Relaxed surfaces of YbSnPd2 (Fm-3m)

Miller indices refer to the conventional cell with roughly a = 6.7 Å. A slab's termination, or an adsorbate's site, needn't be the most stable one. Unless it was free, the lattice is the bulk crystal's, which may come from another functional.

A (110) slab with O added as an adsorbate (1 O, 6 Pd, 3 Sn and 3 Yb atoms, net moment 0.4 μB), relaxed in RPBE with the first 8 atoms held:
13
Lattice="4.8511 0 0 0 6.8605 0 0 0 20.0911" pbc="T T F"
Yb 0 0 6.176
Sn 0 3.43 6.448
Pd 2.426 1.856 6.491
Pd 2.426 5.004 6.491
Sn 2.426 0 8.796
Pd 0 1.549 8.796
Yb 2.426 3.43 8.796
Pd 0 5.312 8.796
Sn 0 3.423 11.097
Pd 2.426 2.059 11.284
Pd 2.426 4.781 11.295
Yb 0 6.852 11.577
O 2.426 6.851 11.897

A (110) slab with CO added as an adsorbate (1 C, 1 O, 6 Pd, 3 Sn and 3 Yb atoms, net moment 0.5 μB), relaxed in RPBE with the first 8 atoms held:
14
Lattice="4.8511 0 0 0 6.8605 0 0 0 20.0911" pbc="T T F"
Yb 0 0 6.176
Sn 0 3.43 6.448
Pd 2.426 1.856 6.491
Pd 2.426 5.004 6.491
Sn 2.426 0 8.796
Pd 0 1.549 8.796
Yb 2.426 3.43 8.796
Pd 0 5.312 8.796
Pd 2.426 1.752 10.996
Sn 0 3.262 11.104
Yb 0 6.626 11.408
Pd 2.426 4.574 11.854
C 2.426 5.57 13.479
O 2.426 5.989 14.567

A (110) slab with CO added as an adsorbate (1 C, 1 O, 6 Pd, 3 Sn and 3 Yb atoms, net moment 0.4 μB), relaxed in RPBE with the first 8 atoms held:
14
Lattice="4.8511 0 0 0 6.8605 0 0 0 20.0911" pbc="T T F"
Yb 0 0 6.176
Sn 0 3.43 6.448
Pd 2.426 1.856 6.491
Pd 2.426 5.004 6.491
Sn 2.426 0 8.796
Pd 0 1.549 8.796
Yb 2.426 3.43 8.796
Pd 0 5.312 8.796
Sn 0.012 3.43 11.055
Pd 2.442 1.943 11.286
Pd 2.442 4.918 11.286
Yb 4.803 0 11.432
C 2.465 0 12.31
O 1.614 0 13.2

A (110) slab (6 Pd, 3 Sn and 3 Yb atoms), relaxed in RPBE with the first 8 atoms held:
12
Lattice="4.8511 0 0 0 6.8605 0 0 0 20.0911" pbc="T T F"
Yb 0 0 6.176
Sn 0 3.43 6.448
Pd 2.426 1.856 6.491
Pd 2.426 5.004 6.491
Sn 2.426 0 8.796
Pd 0 1.549 8.796
Yb 2.426 3.43 8.796
Pd 0 5.312 8.796
Pd 2.425 1.858 11.107
Sn 0 3.428 11.135
Pd 2.425 4.996 11.107
Yb 0 6.857 11.411
